Relaxed surfaces of Pt4Si7 (Pnma)

Miller indices refer to the conventional cell with roughly a = 37.8 Å, b = 3.0 Å, c = 6.0 Å. A slab's termination, or an adsorbate's site, needn't be the most stable one. Unless it was free, the lattice is the bulk crystal's, which may come from another functional.

A (910) slab (80 Pt and 140 Si atoms), relaxed in r2SCAN with the first 87 atoms held:
220
Lattice="6.062 0 0 0 47.1551 0 0 0 27.5502" pbc="T T F"
Si 1.022 25.634 11.386
Pt 4.29 41.372 11.401
Si 2.529 10.013 11.458
Pt 4.864 31.03 11.501
Si 0.511 46.811 11.547
Si 3.542 39.034 11.607
Pt 1.833 7.66 11.653
Si 5.56 28.677 11.697
Si 4.053 13.056 11.768
Pt 1.259 44.473 11.754
Si 5.041 2.711 11.866
Pt 4.835 10.715 11.972
Si 1.999 42.127 11.954
Pt 4.293 0.412 12.101
Si 2.514 16.137 12.106
Si 0.33 5.736 12.163
Si 5.732 8.461 12.24
Pt 1.769 13.785 12.302
Si 3.549 45.214 12.297
Pt 1.227 3.482 12.431
Si 4.063 19.225 12.449
Si 1.021 11.486 12.537
Si 2.009 1.141 12.635
Pt 4.803 16.879 12.65
Pt 4.229 6.537 12.75
Si 0.502 32.675 12.707
Si 2.52 22.318 12.796
Si 3.534 4.184 12.946
Si 5.551 14.541 12.856
Pt 1.198 30.322 12.902
Pt 1.772 19.98 13.003
Si 5.04 35.718 13.017
Si 4.052 25.373 13.115
Si 1.032 17.634 13.203
Pt 4.258 33.377 13.221
Pt 4.8 23.074 13.35
Si 2.701 28.398 13.412
Si 0.517 38.799 13.355
Si 5.545 20.721 13.546
Si 3.361 31.123 13.489
Pt 1.262 36.447 13.551
Pt 1.804 26.144 13.68
Si 5.03 41.887 13.698
Si 2.01 34.148 13.787
Si 1.022 23.803 13.885
Pt 4.29 39.541 13.899
Si 2.529 8.182 13.956
Pt 4.864 29.199 13.999
Si 0.511 44.98 14.045
Si 3.542 37.203 14.105
Pt 1.833 5.829 14.152
Si 5.56 26.846 14.195
Si 4.053 11.225 14.266
Pt 1.259 42.642 14.252
Si 5.041 0.879 14.364
Pt 4.835 8.884 14.47
Si 1.999 40.296 14.452
Si 2.514 14.306 14.605
Pt 4.293 45.736 14.599
Si 0.33 3.905 14.661
Si 5.732 6.63 14.738
Pt 1.769 11.954 14.8
Si 3.549 43.383 14.795
Pt 1.227 1.651 14.929
Si 4.063 17.394 14.947
Si 1.021 9.655 15.036
Pt 4.803 15.048 15.148
Si 2.009 46.465 15.134
Pt 4.229 4.706 15.248
Si 0.502 30.844 15.205
Si 2.52 20.487 15.294
Si 3.534 2.353 15.444
Si 5.551 12.71 15.354
Pt 1.198 28.491 15.401
Pt 1.772 18.149 15.501
Si 5.04 33.887 15.515
Si 4.052 23.542 15.613
Si 1.032 15.803 15.702
Pt 4.258 31.546 15.72
Pt 4.8 21.243 15.848
Si 2.701 26.567 15.91
Si 0.517 36.968 15.854
Si 5.545 18.89 16.044
Si 3.361 29.292 15.987
Pt 1.262 34.616 16.049
Pt 1.804 24.313 16.178
Si 5.03 40.056 16.196
Si 3.928 23.043 7.777
Pt 4.588 20.857 7.964
Si 0.728 21.657 7.99
Pt 1.286 34.164 8.018
Si 0.509 36.375 8.01
Pt 1.753 23.812 8.158
Si 2.51 26.045 8.181
Si 2.695 32.201 8.196
Si 3.507 34.887 8.182
Pt 4.357 37.134 8.347
Si 5.577 24.609 8.419
Si 3.983 29.086 8.401
Si 5.079 39.376 8.386
Pt 4.725 26.885 8.496
Si 2.335 20.042 8.558
Si 0.93 27.722 8.741
Pt 1.835 29.998 8.692
Si 2.116 37.947 8.702
Pt 1.221 40.202 8.766
Si 0.486 42.438 8.759
Si 5.591 30.741 8.954
Pt 4.805 32.998 9.019
Si 3.473 40.998 9.011
Pt 4.341 43.273 9.118
Si 5.062 45.505 9.077
Pt 1.753 9.616 9.286
Si 2.546 11.83 9.268
Si 2.087 44.088 9.342
Si 0.452 1.448 9.372
Pt 1.219 46.366 9.373
Si 0.354 7.643 9.492
Si 5.594 10.335 9.463
Si 3.472 0.025 9.628
Si 5.088 4.513 9.626
Pt 4.765 12.602 9.565
Si 4.035 14.842 9.575
Pt 4.307 2.31 9.695
Si 2.617 17.927 9.662
Si 0.948 13.424 9.934
Pt 1.821 15.708 9.903
Si 2.04 3.127 9.968
Pt 1.175 5.418 9.977
Si 3.498 6.187 10.217
Si 5.622 16.442 10.235
Si 4.12 21.012 10.249
Si 0.51 34.565 10.201
Pt 4.299 8.437 10.296
Pt 4.825 18.704 10.278
Si 2.538 24.119 10.383
Pt 1.199 32.254 10.376
Pt 1.785 21.772 10.496
Si 5.063 37.56 10.587
Si 0.995 19.395 10.744
Si 4.035 27.196 10.715
Pt 4.284 35.281 10.729
Pt 4.808 24.901 10.844
Si 2.676 30.285 10.876
Si 3.381 32.983 10.941
Si 0.496 40.612 10.98
Si 5.628 22.602 11.084
Pt 1.281 38.294 11.082
Pt 1.791 27.983 11.19
Si 2.042 36 11.281
Si 5.047 43.702 11.331
Si 2.017 32.324 16.204
Si 1.017 21.996 16.303
Pt 4.314 37.739 16.375
Si 2.564 6.168 16.486
Pt 4.858 27.304 16.507
Si 3.524 35.405 16.465
Si 0.461 43.12 16.501
Si 5.564 24.997 16.685
Pt 1.221 40.818 16.737
Pt 1.804 3.881 16.756
Si 4.043 9.347 16.758
Si 2.032 38.489 16.795
Si 5.059 46.127 16.865
Pt 4.851 6.971 17.065
Pt 4.283 43.839 17.069
Si 0.31 1.927 17.218
Pt 1.797 10.039 17.212
Si 3.492 41.537 17.172
Si 5.679 4.644 17.323
Si 1.087 7.772 17.298
Si 2.622 12.3 17.265
Pt 1.235 46.81 17.437
Si 4.035 15.404 17.528
Pt 4.879 13.071 17.573
Si 2 44.54 17.56
Pt 4.202 2.668 17.795
Si 5.635 10.811 17.818
Si 1.046 13.954 17.843
Pt 1.773 16.203 17.872
Si 2.59 18.498 17.937
Pt 1.264 26.552 17.863
Si 3.516 0.363 17.973
Si 0.451 28.786 17.963
Si 5.625 17.039 18.204
Pt 4.844 19.283 18.23
Si 3.946 21.545 18.223
Pt 4.207 29.541 18.183
Si 5.087 31.814 18.188
Pt 1.282 32.641 18.407
Si 0.995 20.133 18.545
Pt 1.709 22.38 18.544
Si 2.057 30.448 18.486
Si 0.403 34.893 18.51
Si 2.56 24.641 18.675
Si 3.375 27.33 18.681
Si 3.482 33.482 18.713
Pt 4.222 35.715 18.688
Si 5.12 37.978 18.785
Si 5.55 23.14 18.861
Pt 4.783 25.361 18.865
Si 5.374 8.714 19.007
Si 2.005 36.547 18.992
Pt 1.298 38.788 19.017
Si 0.406 41.048 19.13
Pt 1.733 1.895 19.161
Si 2.506 4.143 19.253
Si 3.5 39.587 19.376
Pt 4.228 41.83 19.397
Si 5.127 44.088 19.439
Pt 4.797 4.879 19.529
Si 3.779 7.055 19.529
Pt 1.561 7.878 19.583
Si 2.022 42.651 19.742
Pt 1.295 44.893 19.81
Si 0.865 5.737 19.88
Si 5.674 2.659 19.986
Si 0.45 47.149 19.983
Si 3.511 45.635 20.144
Pt 4.281 0.696 20.163

A (311) slab (64 Pt and 112 Si atoms), relaxed in r2SCAN with the first 77 atoms held:
176
Lattice="6.8075 0 0 -2.5797 38.9229 0 0 0 27.0515" pbc="T T F"
Pt 1.865 35.541 11.222
Si 3.842 31.008 11.27
Si 1.767 28.239 11.362
Si 0.437 31.8 11.442
Si -1.631 29.064 11.544
Pt 0.402 24.472 11.608
Pt 1.325 38.444 11.572
Pt 1.911 13.253 11.737
Si 2.432 19.936 11.683
Si 3.978 8.678 11.822
Si 1.894 5.903 11.908
Si 0.524 17.218 11.874
Si -0.971 20.729 11.856
Si 0.568 9.504 11.999
Si 3.774 18.006 11.965
Si 5.298 6.721 12.086
Pt 0.532 2.127 12.155
Pt 3.806 27.12 12.185
Si -0.178 36.615 12.167
Pt 5.289 15.848 12.288
Si 3.379 37.37 12.412
Si 1.78 33.44 12.5
Pt 2.45 16.039 12.625
Pt 3.933 4.767 12.728
Si -1.47 34.194 12.745
Si 2.442 25.165 12.826
Pt 0.399 29.759 12.757
Si 3.965 13.881 12.947
Si 0.363 22.383 12.914
Si 0.407 14.669 13.038
Si -0.962 25.983 13.004
Si 1.902 11.158 13.056
Si 3.761 23.209 13.09
Si 5.307 11.95 13.229
Pt -0.979 18.633 13.176
Pt 0.53 7.415 13.304
Pt 3.834 32.366 13.341
Si 2.563 2.823 13.368
Si 0.494 0.086 13.471
Si 3.897 0.879 13.642
Si 5.972 3.647 13.55
Pt 2.394 21.247 13.728
Pt 3.294 35.268 13.69
Pt 3.936 10.054 13.879
Pt 0.456 34.955 13.917
Si 2.433 30.422 13.965
Si 0.357 27.653 14.057
Si -0.972 31.214 14.137
Si 3.767 28.477 14.24
Pt -1.007 23.885 14.304
Pt -0.084 37.857 14.267
Pt 0.501 12.667 14.432
Si 1.023 19.35 14.378
Si 2.569 8.092 14.517
Si 0.485 5.317 14.604
Si -0.885 16.632 14.569
Si 4.427 20.142 14.551
Si 5.966 8.917 14.694
Si 2.365 17.419 14.66
Pt 5.93 1.541 14.85
Si 3.888 6.135 14.781
Pt 2.396 26.534 14.88
Si -1.587 36.029 14.863
Pt 3.88 15.262 14.983
Si 1.97 36.784 15.107
Si 0.371 32.853 15.195
Pt 1.041 15.452 15.32
Pt 2.524 4.18 15.423
Si 3.928 33.608 15.44
Si 1.032 24.579 15.521
Pt -1.01 29.173 15.453
Si 2.555 13.295 15.642
Si -1.046 21.797 15.609
Si 5.805 14.082 15.733
Si 4.436 25.397 15.699
Si 0.493 10.572 15.751
Si 2.352 22.622 15.785
Pt 3.656 31.577 7.348
Si 1.475 35.412 7.277
Si 4.477 33.935 7.416
Pt 0.046 33.59 7.829
Si 1.511 12.773 7.954
Pt 3.658 9.069 8.081
Si 4.448 11.451 8.345
Pt 3.481 35.985 8.323
Pt -0.526 36.37 8.271
Si 3.333 1.405 8.41
Pt 0.034 11.214 8.633
Si 3.521 29.464 8.607
Si -1.199 31.69 8.584
Si 1.934 32.401 8.688
Pt 5.268 0.278 8.929
Pt 3.343 13.655 9.019
Si -0.252 29.595 9.103
Si 5.672 9.18 9.204
Si 1.934 17.736 9.162
Si 1.478 37.196 9.236
Si 6.23 2.888 9.251
Si 3.67 6.926 9.252
Si 2.01 10.084 9.408
Si 5.35 18.495 9.381
Si -2.004 37.907 9.401
Pt -1.723 27.83 9.526
Pt 1.872 2.659 9.611
Pt -0.072 16.473 9.648
Si -0.107 7.154 9.739
Pt 3.939 16.7 9.792
Si 3.175 34.068 9.811
Pt 5.344 5.269 10.001
Si 5.388 14.556 10.036
Si -0.046 34.792 9.961
Si 3.887 25.69 10.073
Pt 1.808 30.314 10.072
Si 1.945 15.257 10.15
Si 3.261 11.716 10.541
Pt 0.504 19.179 10.498
Si 2.4 23.833 10.505
Pt 1.958 7.922 10.644
Si -0.113 12.637 10.551
Si 5.207 23.769 10.557
Si 0.105 26.684 10.616
Si 1.818 0.543 10.74
Si 3.884 3.404 10.68
Pt -1.549 32.963 10.659
Si 0.601 4.287 10.917
Pt -2.086 35.868 10.982
Si 5.226 1.457 11.062
Pt 3.831 21.947 11.15
Pt 5.37 10.662 11.178
Si 1.209 2.144 15.914
Pt 4.437 18.009 15.863
Pt 6.009 6.85 15.959
Si 3.813 11.289 16.04
Pt 2.37 31.697 15.977
Si 4.636 3.205 16.091
Si 3.161 38.46 16.187
Pt 0.995 20.679 16.324
Si 2.565 0.235 16.399
Pt 2.471 9.303 16.516
Si -0.681 26.931 16.468
Si 1.018 29.83 16.493
Pt -0.92 34.462 16.497
Pt 1.876 34.734 16.517
Si 3.816 29.811 16.601
Pt 4.431 23.355 16.937
Si 4.058 7.568 17.041
Si 2.337 27.911 16.995
Si 6.179 4.668 17.053
Si 1.173 7.413 17.129
Pt 5.792 12.129 17.114
Si -0.386 18.789 17.136
Si 3.02 19.548 17.088
Pt -1.642 37.408 17.211
Pt 4.535 1.257 17.457
Si 2.743 5.633 17.483
Si 4.361 16.12 17.483
Si 3.881 35.328 17.535
Si 0.872 16.783 17.59
Pt 1.141 25.736 17.579
Si 0.376 36.131 17.681
Pt 2.37 14.66 17.801
Si 2.729 3.21 17.88
Pt 0.386 2.721 18.05
Pt -0.439 14.845 17.968
Si -0.301 23.932 17.967
Si 4.311 21.229 18.082
Si 0.982 12.83 18.182
Si 6.754 0.417 18.264
Si 4.362 13.598 18.412
Si 0.698 21.828 18.458
Si 2.71 24.022 18.49
Pt 2.837 17.715 18.607
Pt -0.703 20.045 19.207
Pt 2.673 21.813 19.667
Si 1.51 19.41 19.844
Si 3.883 19.511 19.939

A (212) slab (80 Pt and 140 Si atoms), relaxed in r2SCAN with the first 82 atoms held:
220
Lattice="8.6673 0 0 -4.2399 38.2791 0 0 0 24.9453" pbc="T T F"
Si 0.758 3.805 10.647
Pt 1.298 18.24 10.619
Pt -1.53 23.862 10.58
Si 2.288 28.367 10.562
Si 6.198 13.784 10.694
Pt 4.567 10.14 10.829
Si 3.456 19.484 10.751
Si 0.102 31.052 10.849
Si 5.507 22.096 10.93
Pt 7.771 1.99 10.968
Si 2.942 6.472 10.968
Si -0.296 16.403 10.999
Pt 3.955 37.328 11.069
Si 6.037 0.291 11.22
Si 0.751 9.15 11.249
Si 3.329 24.733 11.219
Pt -1.528 29.238 11.194
Si 2.281 33.686 11.16
Pt 4.545 15.48 11.415
Pt 1.721 21.083 11.378
Si 5.515 27.413 11.544
Si 3.985 2.877 11.633
Pt 7.794 7.325 11.599
Si 2.937 11.83 11.574
Si 0.229 36.272 11.573
Pt -1.929 37.513 11.724
Si -2.106 20.159 11.794
Si 3.324 30.091 11.824
Pt -1.505 34.573 11.825
Si 6.164 5.511 11.944
Si 0.759 14.467 11.863
Si 2.81 17.079 12.042
Pt 1.699 26.423 11.964
Si 0.068 22.779 12.099
Si -3.159 32.758 12.146
Si 3.978 8.195 12.231
Pt -0.872 12.701 12.213
Pt 4.968 18.323 12.174
Pt 2.355 4.519 12.371
Si -2.116 25.45 12.386
Si 3.335 35.379 12.438
Si 0.717 0.938 12.508
Si 6.168 10.868 12.559
Pt 1.697 31.799 12.574
Pt 4.924 23.617 12.732
Si 0.074 28.122 12.715
Si 7.211 3.56 12.8
Si 3.985 13.538 12.846
Pt -0.916 17.995 12.771
Si 1.242 19.239 12.903
Pt 2.353 9.895 12.982
Si -2.111 30.807 13.001
Pt 5.558 1.745 13.121
Si 0.728 6.226 13.121
Si 3.294 21.851 13.083
Si 6.158 16.158 13.151
Pt 1.741 37.083 13.221
Pt 4.926 28.993 13.346
Si 0.067 33.441 13.313
Si 3.823 0.046 13.372
Si 7.205 8.904 13.402
Si 1.116 24.487 13.371
Pt -0.492 20.838 13.531
Pt 2.331 15.235 13.567
Si 0.723 11.585 13.726
Si 3.301 27.168 13.696
Si -1.985 36.027 13.726
Si 1.772 2.631 13.785
Pt 5.58 7.079 13.751
Si 4.348 19.914 13.946
Pt 4.525 37.268 13.876
Si -1.455 14.221 14.015
Si 1.111 29.846 13.977
Pt -3.719 34.328 13.977
Si 3.95 5.265 14.097
Pt -0.515 26.177 14.116
Si 0.597 16.834 14.194
Pt 2.754 18.077 14.327
Si -2.146 22.534 14.251
Si 3.294 32.513 14.298
Si 1.764 7.95 14.383
Pt 5.582 12.455 14.366
Si 4.553 36.787 7.204
Si 2.703 20.829 7.348
Pt 3.712 7.586 7.514
Si -1.045 18.703 7.5
Pt 2.527 38.076 7.52
Pt 3.087 34.964 7.648
Si 5.326 14.299 7.718
Pt 1.238 19.145 7.679
Pt -1.998 27.019 7.781
Si 1.354 33.201 7.774
Si 0.727 4.281 7.927
Si 7.075 12.75 7.877
Si 2.587 27.855 7.886
Si -0.218 31.374 7.922
Si 5.24 1.518 8.093
Pt 3.397 13.108 8.119
Si 4.199 24.145 8.081
Si 2.323 25.517 8.069
Si -0.727 36.013 8.086
Pt 7.104 5.031 8.175
Si 1.953 11.192 8.254
Pt 0.053 16.704 8.36
Si 4.851 28.334 8.35
Si 2.665 5.769 8.502
Si 0.251 9.551 8.475
Pt 3.877 18.959 8.484
Si 6.066 20.19 8.485
Pt -2.382 32.187 8.498
Si 3.598 3.098 8.625
Si 5.523 6.748 8.638
Si -0.004 14.338 8.554
Si 2.35 17.04 8.571
Pt 0.565 24.137 8.691
Pt -2.384 37.519 8.724
Pt 4.165 21.893 8.826
Pt 1.036 29.435 8.807
Si 8.433 0.52 8.94
Pt 1.388 2.242 8.931
Pt 6.796 10.558 8.939
Si -0.999 22.224 8.862
Si 2.313 31.386 8.879
Si 4.667 33.915 8.984
Si 3.108 9.249 9.079
Si -2.805 25.344 9.144
Pt 6.507 15.621 9.32
Si 2.571 36.523 9.316
Si 6.324 3.181 9.429
Si 0.296 20.387 9.442
Si -0.662 27.87 9.449
Pt 1.315 7.647 9.526
Si 5.039 12.144 9.5
Pt 0.364 37.732 9.492
Si 3.039 14.889 9.598
Pt 0.79 34.857 9.601
Si -3.098 30.264 9.656
Si 5.191 17.503 9.799
Si -0.215 5.801 9.861
Si 2.293 22.997 9.939
Pt 3.867 26.643 9.905
Pt 4.588 4.847 10.048
Si -0.823 33.081 9.997
Si 6.252 8.481 10.096
Pt 1.407 13.058 10.081
Pt -1.383 18.706 10.065
Si 3.062 1.102 10.243
Si -3.073 35.711 10.199
Si 0.094 25.76 10.289
Si -0.124 11.208 10.431
Pt 3.966 32.009 10.437
Pt 0.086 4.308 14.508
Si 4.176 25.11 14.514
Si 7.125 0.607 14.747
Si 3.958 10.557 14.656
Si 0.99 35.215 14.702
Si -2.2 27.837 14.85
Si 4.875 3.236 14.948
Pt 5.435 17.612 14.881
Pt 2.646 23.26 14.864
Pt -0.536 31.471 14.898
Pt 0.185 9.675 15.04
Si 1.76 13.321 15.007
Si -1.139 18.814 15.146
Si 4.267 30.517 15.084
Pt 3.263 1.461 15.344
Si 7.15 6.053 15.29
Si 1.013 21.429 15.347
Si -0.987 24.173 15.445
Pt 2.737 28.671 15.419
Si 4.714 8.447 15.496
Si 3.756 15.931 15.503
Si -2.272 33.136 15.516
Pt -0.551 36.865 15.453
Pt 6.213 20.697 15.625
Si -2.758 38.073 15.63
Si 6.857 10.974 15.802
Si 0.945 27.069 15.867
Si 8.053 2.402 15.962
Pt -2.744 25.76 16.007
Pt 2.664 34.075 16.014
Si 4.286 35.797 16.005
Si 1.739 4.931 16.067
Pt 3.017 6.883 16.138
Si 5.052 14.093 16.083
Pt -0.113 14.424 16.119
Pt 2.197 37.077 16.221
Pt 3.488 12.181 16.254
Si -1.471 29.569 16.308
Si 0.455 33.22 16.32
Pt 6.435 4.13 16.448
Si 1.702 19.277 16.375
Si 4.056 21.98 16.391
Si 1.387 30.549 16.443
Si 6.654 16.128 16.461
Pt 0.175 17.359 16.462
Si 3.801 26.767 16.47
Si -0.799 7.984 16.595
Pt 4 19.614 16.585
Si 2.099 25.126 16.692
Pt 0.656 23.21 16.826
Pt -3.051 31.287 16.77
Si 4.779 0.305 16.859
Si 1.729 10.8 16.876
Si -0.147 12.172 16.865
Si -1.188 34.799 16.853
Si 4.271 4.944 17.023
Si 3.325 32.036 17.018
Si 1.465 8.463 17.059
Si 5.644 23.567 17.069
Si 2.698 3.117 17.172
Pt 6.051 9.299 17.165
Si -1.274 22.019 17.227
Pt 0.965 1.354 17.298
Pt 2.814 17.172 17.267
Si 5.098 17.615 17.445
Pt 0.34 28.731 17.432
Pt -2.715 36.521 17.425
Si 1.349 15.488 17.598
Si 3.927 37.81 17.741

A (212) slab (80 Pt and 140 Si atoms), relaxed in r2SCAN with the first 84 atoms held:
220
Lattice="8.6673 0 0 -4.2399 38.2791 0 0 0 24.912" pbc="T T F"
Si 6.199 3.122 10.54
Pt 1.34 7.57 10.506
Si 5.15 12.075 10.481
Si 2.443 36.517 10.48
Pt 0.285 37.759 10.631
Si 0.108 20.405 10.701
Si -3.129 30.336 10.732
Pt 0.708 34.818 10.732
Si 2.972 14.712 10.77
Si -0.29 5.756 10.851
Si 5.024 17.324 10.949
Pt 3.913 26.668 10.871
Si 2.281 23.024 11.006
Si 6.192 8.441 11.138
Pt 1.342 12.946 11.12
Pt -1.485 18.568 11.082
Si -0.945 33.003 11.053
Pt 4.569 4.764 11.279
Si 0.098 25.695 11.293
Si -3.119 35.624 11.345
Si 2.931 1.184 11.415
Si -0.285 11.113 11.467
Pt 3.911 32.044 11.481
Pt -1.53 23.862 11.639
Si 2.288 28.367 11.622
Si 0.758 3.805 11.707
Pt 1.298 18.24 11.678
Si 6.198 13.784 11.753
Si 3.456 19.484 11.811
Pt 4.567 10.14 11.889
Si 0.102 31.052 11.908
Pt 7.771 1.99 12.028
Si 2.942 6.472 12.028
Si 5.507 22.096 11.99
Si -0.296 16.403 12.058
Pt 3.955 37.328 12.129
Si 2.281 33.686 12.22
Si 6.037 0.291 12.279
Si 0.751 9.15 12.309
Si 3.329 24.733 12.278
Pt -1.528 29.238 12.254
Pt 1.721 21.083 12.438
Pt 4.545 15.48 12.474
Si 2.937 11.83 12.633
Si 5.515 27.413 12.603
Si 0.229 36.272 12.633
Si 3.985 2.877 12.692
Pt 7.794 7.325 12.658
Pt -1.929 37.513 12.783
Si 0.759 14.467 12.922
Si -2.106 20.159 12.854
Si 3.324 30.091 12.884
Pt -1.505 34.573 12.884
Si 6.164 5.511 13.004
Pt 1.699 26.423 13.023
Si 2.81 17.079 13.101
Pt 4.968 18.323 13.234
Si 0.068 22.779 13.159
Si -3.159 32.758 13.205
Si 3.978 8.195 13.29
Pt -0.872 12.701 13.273
Pt 2.355 4.519 13.431
Si -2.116 25.45 13.445
Si 3.335 35.379 13.497
Si 0.717 0.938 13.567
Si 6.168 10.868 13.619
Pt 1.697 31.799 13.633
Pt -0.916 17.995 13.83
Pt 4.924 23.617 13.792
Si 0.074 28.122 13.774
Si 7.211 3.56 13.859
Si 3.985 13.538 13.906
Pt 2.353 9.895 14.041
Si 1.242 19.239 13.963
Si 3.294 21.851 14.142
Si -2.111 30.807 14.061
Pt 5.558 1.745 14.18
Si 0.728 6.226 14.18
Si 6.158 16.158 14.211
Pt 1.741 37.083 14.281
Si 3.823 0.046 14.432
Si 1.116 24.487 14.431
Pt 4.926 28.993 14.406
Si 0.067 33.441 14.372
Si 5.789 1.394 6.826
Pt -0.098 37.988 7.184
Si -0.829 19.758 7.328
Pt 0.11 32.571 7.431
Pt 5.753 18.583 7.468
Pt 3.476 24.427 7.518
Si 1.982 0.327 7.71
Si 5.593 3.512 7.731
Pt 0.808 10.582 7.736
Si 4.077 16.876 7.671
Si 5.43 11.491 7.813
Si 2.582 14.999 7.822
Si -2.333 29.167 7.837
Pt 3.459 2.373 7.941
Si 4.709 30.862 7.935
Si 5.224 9.134 8.027
Si -4.07 37.131 8.097
Si 6.918 7.496 8.207
Pt -2.3 21.479 8.15
Si 2.011 22.816 8.176
Pt 2.703 29.719 8.211
Si -0.968 11.966 8.266
Pt 0.445 15.849 8.434
Si 1.269 27.749 8.358
Si -0.43 26.061 8.532
Pt 2.418 38.044 8.505
Pt 3.385 7.864 8.609
Si 2.326 20.55 8.596
Si -0.685 30.697 8.591
Pt 3.166 35.229 8.608
Pt 3.876 13.103 8.722
Si -1.243 17.541 8.673
Si -1.038 34.084 8.747
Si 1.913 5.915 8.753
Si 5.124 15.082 8.751
Si -0.819 36.425 8.755
Si 0.288 4.21 8.863
Pt 0.784 18.853 8.87
Si 4.881 23.189 8.857
Pt -2.584 27.022 8.932
Si 1.673 33.402 8.905
Pt 6.725 5.122 9.095
Si -0.055 8.887 9.067
Si 2.461 25.824 9.114
Si 5.151 1.449 9.3
Si 2.168 11.535 9.354
Pt -2.567 32.285 9.359
Si 3.047 4.032 9.549
Si -0.239 13.902 9.521
Pt 3.592 18.602 9.458
Pt 0.64 24.127 9.55
Si 4.376 28.666 9.499
Si 5.751 19.74 9.562
Pt 1.343 2.269 9.842
Pt 6.716 10.349 9.85
Si 2.074 16.752 9.828
Si -0.919 22.329 9.796
Si 5.032 6.761 9.944
Si 2.307 31.343 9.855
Si 8.262 0.58 10.03
Si 4.526 33.957 9.987
Pt -2.543 37.608 10.013
Si 2.937 9.466 10.233
Si 5.587 24.999 10.166
Pt 0.685 29.52 10.188
Pt 6.842 15.696 10.261
Pt 3.955 21.387 10.265
Si -0.867 27.699 10.475
Si 7.133 8.864 14.437
Pt 2.311 15.176 14.647
Pt 5.581 7.043 14.724
Si 0.679 11.564 14.746
Pt -0.576 20.867 14.651
Si 3.329 27.097 14.679
Si 1.74 2.606 14.925
Si -1.996 35.983 14.882
Pt -4.098 37.234 14.899
Si 1.234 29.802 14.968
Si 3.959 5.22 15.057
Si -1.482 14.234 15.116
Si 4.192 19.811 15.084
Pt -0.45 26.214 15.062
Pt -3.745 34.294 15.07
Si 0.515 16.823 15.35
Si 1.89 7.897 15.413
Pt 5.626 12.436 15.362
Si -2.163 22.661 15.391
Si 3.219 32.53 15.363
Pt 2.674 17.961 15.454
Pt 0.166 4.278 15.553
Si 4.098 25.027 15.558
Si 1.115 35.113 15.612
Si 3.805 10.739 15.798
Si -2.346 27.676 15.845
Pt -0.459 31.441 15.817
Si 4.593 3.161 16.007
Pt 0.182 9.54 15.98
Pt 5.482 17.71 16.042
Si -2.689 32.352 16.049
Si 1.385 13.374 16.055
Si 7.085 0.137 16.157
Si 7.304 2.479 16.165
Si -1.158 19.022 16.239
Si 1.142 21.481 16.161
Pt 2.39 23.46 16.19
Si 4.353 30.648 16.159
Pt 3.1 1.334 16.304
Si 6.951 5.866 16.321
Si 3.94 16.013 16.316
Pt 2.881 28.699 16.303
Si 6.696 10.502 16.38
Pt -0.392 36.798 16.407
Pt 5.821 20.714 16.478
Si 4.997 8.814 16.554
Si -1.433 24.597 16.646
Pt 3.563 6.844 16.701
Si 4.255 13.747 16.736
Si -0.652 29.067 16.705
Pt -0.101 15.084 16.762
Si -2.572 37.711 16.815
Si 1.042 27.429 16.885
Si 1.557 5.701 16.977
Pt 2.807 34.19 16.971
Si -0.069 7.395 17.075
Si 3.684 21.564 17.09
Si 0.836 25.071 17.099
Si 2.189 19.686 17.241
Pt 5.458 25.98 17.176
Si 0.673 33.051 17.181
Si 4.284 36.236 17.202
Pt 2.79 12.136 17.394
Pt 0.513 17.98 17.444
Pt 6.156 3.992 17.481
Si -1.572 16.805 17.584
Pt 2.124 36.854 17.728
Si 0.477 35.169 18.086
